Relaxed structures: Cmcm TiSi2(021) on R3c BiAlO3(11-20)

3 cells of TiSi2(021) on 2 of BiAlO3(11-20), with [3-12] along [1-100]; the film is strained by +2.1% and −0.6% in the plane and −0.4% along its normal. The learned potential PET-MAD placed the film on the substrate, for up to three pairs of terminations. DFT then relaxed up to 6 Å on each side of the interface, with the rest of the substrate held and the rest of the film rigid, and the same atoms of each slab alone.

The interface (28 Al, 28 Bi, 84 O, 48 Si and 24 Ti atoms), relaxed in r2SCAN+rVV10:
212
Lattice="-5.315 7.5934 0 -5.4606 -7.5934 0 0 0 44.8" pbc="T T F"
O -6.673 -5.271 6.606
O -6.6 2.322 6.606
O -6.434 -1.811 6.769
O -6.361 5.783 6.769
Bi -5.611 -3.689 7.503
Bi -5.538 3.904 7.503
Bi -5.542 0.099 7.68
Bi -0.154 0.099 7.68
O -7.725 0.223 7.669
O -2.337 0.223 7.669
Al -7.723 -1.632 8.107
Al -2.335 -1.632 8.107
Al -7.655 2.039 8.068
Al -2.267 2.039 8.068
O -7.673 -3.523 8.213
O -7.6 4.07 8.213
O -6.283 -5.725 9.147
O -9.18 -1.404 9.126
O -3.792 -1.404 9.126
O -6.21 1.868 9.147
O -6.416 -1.289 9.333
O -1.028 -1.289 9.333
O -8.938 2.037 9.323
O -3.55 2.037 9.323
O -4.975 -3.533 10.334
O -4.903 4.061 10.334
Al -5.151 -5.466 10.543
Al -5.092 -1.663 10.548
Al -5.079 2.128 10.543
Al -5.02 5.93 10.548
Bi -8.124 -3.693 10.633
Bi -2.736 -3.693 10.633
Bi -8.056 0.138 10.637
Bi -2.668 0.137 10.637
O -10.279 0.266 10.881
O -4.892 0.266 10.881
O -8.917 -1.753 11.755
O -3.529 -1.753 11.755
O -6.46 -5.225 11.867
O -6.387 2.368 11.867
O -9.074 2.361 11.953
O -3.686 2.361 11.953
O -6.23 -1.729 12.062
O -6.157 5.865 12.062
O -7.623 0.262 13.037
O -2.235 0.262 13.037
Bi -5.361 -3.753 13.251
Al -7.789 -1.68 13.251
Al -2.401 -1.68 13.251
Bi -10.713 0.044 13.251
Bi -5.325 0.044 13.251
Al -7.752 2.116 13.251
Al -2.364 2.116 13.251
Bi -5.289 3.841 13.251
O -7.659 -3.535 13.465
O -7.587 4.058 13.465
O -6.266 -5.525 14.44
O -6.193 2.068 14.44
O -9.136 -1.425 14.524
O -3.748 -1.425 14.524
O -6.442 -1.425 14.654
O -1.055 -1.425 14.654
O -8.887 2.068 14.738
O -3.5 2.068 14.738
O -4.965 -3.535 15.713
O -4.893 4.058 15.713
Al -5.131 -5.477 15.927
Bi -8.055 -3.753 15.927
Al -5.095 -1.68 15.927
Bi -8.019 0.044 15.927
Bi -2.631 0.044 15.927
Al -5.058 2.116 15.927
Bi -7.983 3.841 15.927
Al -5.022 5.913 15.927
O -10.317 0.262 16.141
O -4.929 0.262 16.141
O -8.924 -1.729 17.115
O -3.536 -1.729 17.115
O -6.479 -5.222 17.2
O -6.406 2.372 17.2
O -3.785 -5.222 17.329
O -3.712 2.372 17.329
O -6.23 -1.729 17.414
O -6.157 5.865 17.414
O -7.623 0.262 18.389
O -2.235 0.262 18.389
Bi -5.361 -3.753 18.602
Al -7.789 -1.68 18.602
Al -2.401 -1.68 18.602
Bi -10.713 0.044 18.602
Bi -5.325 0.044 18.602
Al -7.752 2.116 18.602
Al -2.364 2.116 18.602
Bi -5.289 3.841 18.602
O -7.659 -3.535 18.816
O -7.586 4.058 18.816
O -6.264 -5.592 19.807
O -6.224 2.089 19.82
O -9.101 -1.435 19.909
O -3.742 -1.415 19.865
O -6.425 -1.43 19.986
O -1.027 -1.4 20.017
O -3.53 2.049 20.029
O -8.888 2.037 20.087
O -4.989 -3.565 21.026
O -4.948 4.064 21.038
Bi -2.774 0.287 21.126
Bi -7.954 0.051 21.161
Bi -8.004 3.843 21.224
Al -5.141 -5.458 21.289
Al -5.115 -1.633 21.317
Bi -8.174 -3.631 21.361
O -4.937 0.29 21.421
Al -5.144 2.154 21.426
Al -5.079 5.914 21.351
O -10.187 0.24 21.546
O -9.02 -1.891 22.515
O -3.629 -1.859 22.451
O -6.41 -5.662 22.646
O -6.494 2.356 22.615
O -3.622 2.39 22.609
O -3.787 -5.218 22.682
O -6.275 -1.759 22.748
O -6.212 6.183 22.873
O -8.092 0.099 23.623
Al -2.475 -1.344 23.655
Al -7.746 1.822 23.693
Al -7.733 -1.691 23.84
Bi -10.5 0.321 23.769
Al -2.265 2.213 23.867
O -2.791 0.373 23.996
O -7.516 -3.538 24.058
Bi -5.218 -3.302 24.067
O -2.719 -2.593 24.84
Bi -4.929 0.411 24.908
Bi -5.112 3.843 25.054
O -6.565 -5.626 25.347
O -8.049 2.087 25.374
O -7.232 -1.25 25.683
Si -5.748 -1.854 26.279
O -2.586 -0.641 26.428
Si -2.688 -2.336 26.477
Si -4.597 5.875 26.585
Si -6.432 -5.123 26.921
Si -8.062 2.536 26.941
Si -4.408 2.272 27.091
Ti -8.12 -0.31 27.525
Ti -4.272 -0.254 27.713
Ti -1.104 -0.272 27.69
Ti -8.192 -3.413 27.937
Ti -4.576 -3.434 27.971
Ti -6.228 4.125 27.977
Si -4.584 -6.035 28.27
Si -6.322 1.494 28.379
Si -2.63 1.618 28.546
Si -6.318 -1.582 28.768
Si -4.479 6.034 28.91
Si -2.715 -1.702 28.996
Si -6.364 -3.762 29.724
Si -8.056 3.716 29.743
Si -4.474 3.788 29.741
Si -8.094 0.653 30.043
Si -4.501 0.687 30.116
Si -0.912 0.674 30.119
Ti -8.121 -1.901 30.73
Ti -4.555 -1.897 30.749
Ti -6.234 5.689 30.782
Ti -4.571 -5.167 30.979
Ti -6.282 2.425 31.01
Ti -2.689 2.458 31.035
Si -9.888 -0.128 31.637
Si -6.323 -0.132 31.627
Si -2.721 -0.135 31.648
Si -6.336 -3.233 32.046
Si -2.744 -3.233 32.046
Si -4.467 4.36 32.046
Si -6.363 -5.463 32.874
Si -8.086 2.13 32.874
Si -4.494 2.13 32.874
Si -8.112 -0.965 33.245
Si -4.52 -0.965 33.245
Si -0.928 -0.965 33.245
Ti -8.135 -3.519 33.856
Ti -4.543 -3.519 33.856
Ti -6.266 4.074 33.856
Ti -9.895 0.795 34.124
Ti -6.303 0.795 34.124
Ti -2.711 0.795 34.124
Si -6.321 -1.757 34.788
Si -2.729 -1.757 34.788
Si -4.452 5.837 34.788
Si -6.353 -4.797 35.194
Si -8.076 2.796 35.194
Si -4.484 2.796 35.194
Si -8.101 0.554 35.973
Si -4.509 0.554 35.973
Si -0.918 0.554 35.973
Si -8.122 -2.623 36.414
Si -4.53 -2.623 36.414
Si -6.253 4.971 36.414
Ti -4.564 -5.212 37.001
Ti -6.287 2.381 37.001
Ti -2.695 2.381 37.001
Ti -9.908 -0.818 37.239
Ti -6.316 -0.818 37.239
Ti -2.724 -0.818 37.239
Si -6.327 -3.348 37.901
Si -2.735 -3.348 37.901
Si -4.458 4.245 37.901
Si -8.102 0.768 38.279
Si -4.51 0.768 38.279
Si -0.919 0.768 38.279

The strained slab of Cmcm TiSi2(021) alone (48 Si and 24 Ti atoms), relaxed in r2SCAN+rVV10:
72
Lattice="-5.315 7.5934 0 -5.4606 -7.5934 0 0 0 25.6" pbc="T T F"
Si -7.775 -2.205 6.964
Si -4.183 -2.205 6.964
Si -5.906 5.388 6.964
Si -4.231 -5.625 7.264
Si -5.954 1.969 7.264
Si -2.362 1.968 7.264
Ti -9.56 -0.568 7.992
Ti -5.968 -0.568 7.992
Ti -2.377 -0.569 7.992
Ti -5.993 -3.738 8.263
Ti -7.716 3.856 8.263
Ti -4.124 3.856 8.263
Si -6.027 -6.341 8.769
Si -7.75 1.253 8.769
Si -4.158 1.253 8.769
Si -7.774 -1.953 9.265
Si -4.182 -1.953 9.265
Si -5.905 5.641 9.265
Si -7.796 -4.188 10.05
Si -4.204 -4.188 10.05
Si -5.928 3.405 10.05
Si -9.549 0.381 10.433
Si -5.957 0.381 10.433
Si -2.365 0.381 10.433
Ti -5.979 -2.195 11.098
Ti -2.387 -2.195 11.098
Ti -4.11 5.398 11.098
Ti -6.011 -5.456 11.39
Ti -7.734 2.138 11.39
Ti -4.142 2.138 11.39
Si -7.759 -0.433 11.983
Si -4.167 -0.433 11.983
Si -0.575 -0.433 11.983
Si -7.785 -3.537 12.39
Si -4.193 -3.537 12.39
Si -5.916 4.056 12.39
Si -4.22 -5.767 13.218
Si -5.943 1.827 13.218
Si -2.351 1.827 13.218
Si -9.561 -1.269 13.589
Si -5.969 -1.269 13.589
Si -2.377 -1.269 13.589
Ti -5.992 -3.823 14.2
Ti -7.715 3.771 14.2
Ti -4.123 3.771 14.2
Ti -7.752 0.491 14.468
Ti -4.16 0.491 14.468
Ti -0.568 0.491 14.468
Si -7.77 -2.06 15.132
Si -4.178 -2.06 15.132
Si -5.901 5.533 15.132
Si -4.21 -5.101 15.539
Si -5.933 2.492 15.539
Si -2.341 2.492 15.539
Si -9.55 0.25 16.317
Si -5.958 0.25 16.317
Si -2.367 0.25 16.317
Si -5.979 -2.927 16.758
Si -2.387 -2.927 16.758
Si -4.11 4.667 16.758
Ti -6.013 -5.516 17.345
Ti -7.736 2.077 17.345
Ti -4.144 2.078 17.345
Ti -7.765 -1.122 17.584
Ti -4.173 -1.122 17.584
Ti -5.896 6.472 17.584
Si -7.776 -3.652 18.245
Si -4.184 -3.652 18.245
Si -5.907 3.941 18.245
Si -9.551 0.464 18.623
Si -5.959 0.464 18.623
Si -2.368 0.464 18.623

The interface (28 Al, 28 Bi, 84 O, 48 Si and 24 Ti atoms), relaxed in r2SCAN+rVV10:
212
Lattice="-5.315 7.5934 0 -5.4606 -7.5934 0 0 0 44.8" pbc="T T F"
O -8.687 2.393 6.564
O -3.3 2.393 6.564
O -9.329 -1.748 6.745
O -3.941 -1.748 6.745
Bi -4.571 -3.703 7.354
O -7.458 0.109 7.42
O -2.07 0.109 7.42
Bi -4.498 3.89 7.354
Bi -10.605 0.002 7.803
Bi -5.217 0.002 7.803
Al -7.951 -1.551 8
Al -2.563 -1.551 8
Al -7.76 1.836 7.95
Al -2.372 1.836 7.95
O -8.017 -3.367 8.266
O -2.629 -3.367 8.266
O -6.321 -5.665 8.944
O -6.248 1.928 8.944
O -6.332 -1.427 9.067
O -6.259 6.167 9.067
O -9.15 -1.147 9.273
O -3.762 -1.147 9.273
O -8.953 1.906 9.318
O -3.565 1.906 9.318
O -4.905 -3.526 10.262
O -4.832 4.067 10.262
Al -5.205 -5.441 10.434
Al -5.133 2.152 10.434
Al -5.121 -1.661 10.518
Al -5.048 5.932 10.518
Bi -8.084 -3.668 10.566
Bi -2.697 -3.668 10.566
Bi -8.094 0.222 10.703
Bi -2.706 0.223 10.703
O -10.375 0.295 10.869
O -4.987 0.295 10.869
O -6.449 -5.196 11.81
O -8.934 -1.738 11.757
O -3.546 -1.738 11.757
O -6.376 2.397 11.81
O -9.049 2.326 11.909
O -3.662 2.326 11.909
O -6.23 -1.729 12.036
O -6.157 5.865 12.036
O -7.623 0.262 13.011
O -2.235 0.262 13.011
Bi -5.361 -3.753 13.225
Al -7.789 -1.68 13.225
Al -2.401 -1.68 13.225
Bi -10.713 0.044 13.225
Bi -5.325 0.044 13.225
Al -7.752 2.116 13.225
Al -2.364 2.116 13.225
Bi -5.289 3.841 13.225
O -7.659 -3.535 13.439
O -7.587 4.058 13.439
O -6.266 -5.525 14.414
O -6.193 2.068 14.414
O -9.136 -1.425 14.498
O -3.748 -1.425 14.498
O -6.442 -1.425 14.627
O -1.055 -1.425 14.627
O -8.887 2.068 14.712
O -3.5 2.068 14.712
O -4.965 -3.535 15.687
O -4.893 4.058 15.687
Al -5.131 -5.477 15.9
Bi -8.055 -3.753 15.9
Al -5.095 -1.68 15.9
Bi -8.019 0.044 15.9
Bi -2.631 0.044 15.9
Al -5.058 2.116 15.9
Bi -7.983 3.841 15.9
Al -5.022 5.913 15.9
O -10.317 0.262 16.114
O -4.929 0.262 16.114
O -8.924 -1.729 17.089
O -3.536 -1.729 17.089
O -6.479 -5.222 17.174
O -6.406 2.372 17.174
O -3.785 -5.222 17.303
O -3.712 2.372 17.303
O -6.23 -1.729 17.387
O -6.157 5.865 17.387
O -7.623 0.262 18.362
O -2.235 0.262 18.362
Bi -5.361 -3.753 18.576
Al -7.789 -1.68 18.576
Al -2.401 -1.68 18.576
Bi -10.713 0.044 18.576
Bi -5.325 0.044 18.576
Al -7.752 2.116 18.576
Al -2.364 2.116 18.576
Bi -5.289 3.841 18.576
O -7.659 -3.535 18.79
O -7.586 4.058 18.79
O -6.275 -5.547 19.772
O -6.202 2.047 19.774
O -9.11 -1.481 19.874
O -6.42 -1.449 19.949
O -3.691 -1.442 19.878
O -1.039 -1.4 19.971
O -3.499 1.992 20.042
O -8.886 2.086 20.082
O -4.999 -3.515 20.964
O -4.874 4.032 20.992
Bi -2.741 0.114 21.118
Bi -8.079 0.226 21.092
Bi -8.13 -3.621 21.183
Bi -2.679 -3.57 21.237
Al -5.16 -5.448 21.288
Al -5.19 -1.648 21.327
Al -5.094 2.079 21.318
Al -5.071 5.988 21.337
O -4.94 0.229 21.408
O -10.261 0.292 21.431
O -9.013 -1.886 22.507
O -3.693 -1.875 22.501
O -6.414 -5.165 22.616
O -3.652 2.316 22.617
O -6.377 2.489 22.59
O -3.838 -4.944 22.721
O -6.322 5.651 22.66
O -6.359 -1.972 22.781
O -7.85 0.438 23.39
Al -7.77 -1.269 23.625
Al -2.298 1.838 23.657
Al -2.504 -1.723 23.846
Al -7.773 2.189 23.825
Bi -5.314 -3.596 23.908
Bi -5.295 4.013 23.916
O -2.06 0.105 23.952
O -7.453 4.048 24.28
O -7.519 -4.418 24.806
Bi -10.649 -0.039 24.904
O -3.706 -1.715 25.232
O -7.852 -1.681 25.285
Bi -5.271 0.623 25.336
O -8.403 1.834 25.547
O -2.098 1.301 26.433
Si -4.238 -5.072 26.53
Si -2.094 2.989 26.468
Si -5.468 2.851 26.651
Si -3.78 -1.752 26.879
Si -7.489 -1.731 26.878
Si -5.637 5.907 27.01
Ti -7.331 1.025 27.548
Ti -5.939 -6.629 27.691
Ti -3.67 0.996 27.704
Ti -5.635 -3.433 27.946
Ti -7.387 4.112 28.014
Ti -3.781 4.172 28.067
Si -9.217 -0.811 28.328
Si -5.614 -0.836 28.272
Si -2.091 -0.907 28.499
Si -3.888 -5.337 28.842
Si -5.575 2.261 28.945
Si -2.012 2.407 29.011
Si -3.87 -3.113 29.751
Si -7.419 -3.001 29.759
Si -5.59 4.499 29.77
Si -7.41 0.013 30.036
Si -3.837 0.004 30.104
Si -0.256 0.012 30.118
Ti -7.4 2.581 30.748
Ti -5.655 -5.001 30.774
Ti -3.822 2.596 30.802
Ti -2.062 -1.762 31.047
Ti -9.241 -1.733 31.014
Ti -5.63 -1.743 31.041
Si -9.199 0.817 31.631
Si -5.633 0.817 31.643
Si -2.032 0.825 31.654
Si -7.462 -3.669 32.062
Si -3.87 -3.669 32.062
Si -5.593 3.924 32.062
Si -7.435 -1.439 32.89
Si -3.843 -1.439 32.89
Si -5.566 6.154 32.89
Si -5.686 -5.937 33.261
Si -7.409 1.657 33.261
Si -3.817 1.657 33.261
Ti -5.663 -3.383 33.872
Ti -7.386 4.21 33.872
Ti -3.794 4.21 33.872
Ti -9.218 -0.103 34.14
Ti -5.626 -0.103 34.14
Ti -2.034 -0.103 34.14
Si -3.886 -5.146 34.804
Si -5.609 2.448 34.804
Si -2.017 2.448 34.804
Si -7.445 -2.105 35.211
Si -3.853 -2.105 35.211
Si -5.576 5.488 35.211
Si -7.42 0.137 35.989
Si -3.828 0.137 35.989
Si -0.236 0.137 35.989
Si -5.676 -4.279 36.43
Si -7.399 3.314 36.43
Si -3.807 3.314 36.43
Ti -9.234 -1.69 37.017
Ti -5.643 -1.69 37.017
Ti -2.051 -1.69 37.017
Ti -9.205 1.509 37.256
Ti -5.614 1.509 37.256
Ti -2.022 1.509 37.256
Si -7.471 -3.554 37.917
Si -3.879 -3.554 37.917
Si -5.602 4.039 37.917
Si -7.419 -0.077 38.295
Si -3.827 -0.077 38.295
Si -0.235 -0.077 38.295

The interface (28 Al, 28 Bi, 84 O, 48 Si and 24 Ti atoms), relaxed in r2SCAN+rVV10:
212
Lattice="-5.315 7.5934 0 -5.4606 -7.5934 0 0 0 44.8" pbc="T T F"
O -6.335 -1.732 6.61
O -6.262 5.861 6.61
O -4.234 -5.381 6.765
O -4.161 2.212 6.765
Bi -5.444 0.047 7.512
Bi -0.056 0.047 7.512
O -7.594 0.384 7.482
O -2.206 0.384 7.482
Bi -5.263 -3.764 7.73
Bi -5.191 3.829 7.73
O -7.843 -3.609 7.825
Al -8.064 2.104 7.804
Al -2.676 2.104 7.804
O -7.77 3.985 7.825
Al -7.642 -1.761 7.851
Al -2.254 -1.761 7.851
O -6.283 -5.462 8.845
O -6.21 2.132 8.845
O -9.125 -1.405 8.89
O -3.737 -1.404 8.89
O -6.463 -1.41 9.208
O -1.075 -1.41 9.208
O -8.891 2.035 9.391
O -3.503 2.035 9.391
O -4.946 -3.52 10.158
O -4.873 4.073 10.158
Al -5.166 -5.492 10.395
Al -5.097 -1.662 10.406
Bi -8.012 0.033 10.404
Bi -2.624 0.033 10.404
Al -5.094 2.102 10.395
Al -5.024 5.932 10.406
Bi -8.061 -3.768 10.475
Bi -7.988 3.825 10.475
O -10.33 0.254 10.654
O -4.942 0.254 10.654
O -8.922 -1.741 11.585
O -3.534 -1.741 11.585
O -6.499 -5.219 11.674
O -6.426 2.374 11.674
O -3.814 -5.177 11.872
O -6.23 -1.729 11.911
O -3.741 2.416 11.872
O -6.157 5.865 11.911
O -7.623 0.262 12.885
O -2.235 0.262 12.885
Bi -5.361 -3.753 13.099
Al -7.789 -1.68 13.099
Al -2.401 -1.68 13.099
Bi -10.713 0.044 13.099
Bi -5.325 0.044 13.099
Al -7.752 2.116 13.099
Al -2.364 2.116 13.099
Bi -5.289 3.841 13.099
O -7.659 -3.535 13.313
O -7.587 4.058 13.313
O -6.266 -5.525 14.288
O -6.193 2.068 14.288
O -9.136 -1.425 14.372
O -3.748 -1.425 14.372
O -6.442 -1.425 14.502
O -1.055 -1.425 14.502
O -8.887 2.068 14.586
O -3.5 2.068 14.586
O -4.965 -3.535 15.561
O -4.893 4.058 15.561
Al -5.131 -5.477 15.775
Bi -8.055 -3.753 15.775
Al -5.095 -1.68 15.775
Bi -8.019 0.044 15.775
Bi -2.631 0.044 15.775
Al -5.058 2.116 15.775
Bi -7.983 3.841 15.775
Al -5.022 5.913 15.775
O -10.317 0.262 15.989
O -4.929 0.262 15.989
O -6.479 -5.222 17.048
O -8.924 -1.729 16.963
O -3.536 -1.729 16.963
O -6.406 2.372 17.048
O -3.785 -5.222 17.177
O -3.712 2.372 17.177
O -6.23 -1.729 17.262
O -6.157 5.865 17.262
O -7.623 0.262 18.236
O -2.235 0.262 18.236
Bi -5.361 -3.753 18.45
Al -7.789 -1.68 18.45
Al -2.401 -1.68 18.45
Bi -10.713 0.044 18.45
Bi -5.325 0.044 18.45
Al -7.752 2.116 18.45
Al -2.364 2.116 18.45
Bi -5.289 3.841 18.45
O -7.659 -3.535 18.664
O -7.586 4.058 18.664
O -6.285 -5.542 19.655
O -3.717 -1.477 19.715
O -6.212 2.041 19.65
O -9.087 -1.426 19.8
O -6.421 -1.391 19.826
O -6.328 6.148 19.817
O -8.924 1.999 19.875
O -3.486 2.108 19.969
O -5.036 -3.546 20.84
Bi -2.707 0.126 20.93
O -4.919 4.036 20.93
Bi -8.145 0.254 20.977
Bi -7.964 -3.663 21.085
Bi -2.845 -3.618 21.109
Al -5.097 2.112 21.143
Al -5.092 5.948 21.177
Al -5.213 -5.461 21.277
Al -5.245 -1.604 21.285
O -10.326 0.247 21.345
O -4.87 0.291 21.273
O -3.723 -1.879 22.337
O -6.569 -5.112 22.411
O -8.989 2.322 22.445
O -9.223 -1.961 22.525
O -6.519 -1.677 22.545
O -6.307 2.367 22.536
O -3.683 2.562 22.642
O -6.327 5.572 22.587
O -2.342 0.187 23.273
Al -2.464 -1.521 23.486
Al -2.298 1.875 23.526
Al -7.873 -1.463 23.567
Bi -5.099 4.022 23.564
Al -7.653 2.067 23.678
O -8.174 0.276 23.93
O -7.737 3.916 24.209
O -8.098 -2.786 24.753
Bi -10.295 0.524 24.785
Bi -4.987 -0.047 25.14
O -2.855 -1.411 25.298
O -6.535 1.827 25.261
O -2.231 1.967 25.272
Bi -5.348 -3.399 25.561
Si -2.528 -3.039 25.726
Si -8.174 -2.668 26.401
O -8.091 -0.974 26.441
Si -5.705 5.067 26.502
Si -2.627 2.062 26.848
Si -6.41 2.311 26.847
Si -4.537 -5.666 27.082
Ti -2.688 -0.777 27.493
Ti -6.517 -0.737 27.645
Ti -9.72 -0.658 27.676
Ti -2.837 -3.855 28.027
Si -4.545 1.07 27.998
Ti -4.371 3.671 28.036
Ti -6.405 -3.897 28.096
Si -0.951 1.087 28.389
Si -8.035 1.19 28.528
Si -4.562 -2.023 28.747
Si -6.212 5.563 28.826
Si -8.139 -2.115 29.006
Si -4.579 -4.172 29.79
Si -2.706 3.282 29.804
Si -6.261 3.369 29.761
Si -2.751 0.244 30.024
Si -9.894 0.273 30.117
Si -6.295 0.258 30.09
Ti -2.747 -2.301 30.734
Ti -6.308 -2.301 30.79
Ti -4.491 5.288 30.787
Ti -6.365 -5.588 31.034
Ti -8.091 2.043 31.049
Ti -4.505 2.022 31.061
Si -8.103 -0.537 31.649
Si -4.515 -0.535 31.62
Si -0.953 -0.536 31.628
Si -8.142 -3.637 32.069
Si -4.55 -3.637 32.069
Si -6.273 3.956 32.069
Si -4.577 -5.867 32.898
Si -6.3 1.726 32.898
Si -2.708 1.726 32.898
Si -6.326 -1.369 33.268
Si -2.734 -1.369 33.268
Si -4.457 6.224 33.268
Ti -6.349 -3.923 33.879
Ti -8.072 3.671 33.879
Ti -4.48 3.671 33.879
Ti -8.109 0.391 34.148
Ti -4.517 0.391 34.148
Ti -0.925 0.391 34.148
Si -8.127 -2.161 34.812
Si -4.535 -2.161 34.812
Si -6.258 5.433 34.812
Si -4.567 -5.201 35.218
Si -6.29 2.392 35.218
Si -2.699 2.392 35.218
Si -9.907 0.15 35.997
Si -6.316 0.15 35.997
Si -2.724 0.15 35.997
Si -6.336 -3.027 36.438
Si -2.744 -3.027 36.438
Si -4.467 4.567 36.438
Ti -6.37 -5.616 37.025
Ti -8.093 1.977 37.025
Ti -4.501 1.977 37.025
Ti -8.122 -1.222 37.263
Ti -4.53 -1.222 37.263
Ti -0.938 -1.222 37.263
Si -8.133 -3.752 37.924
Si -4.541 -3.752 37.924
Si -6.264 3.841 37.924
Si -9.908 0.364 38.303
Si -6.316 0.364 38.303
Si -2.725 0.364 38.303
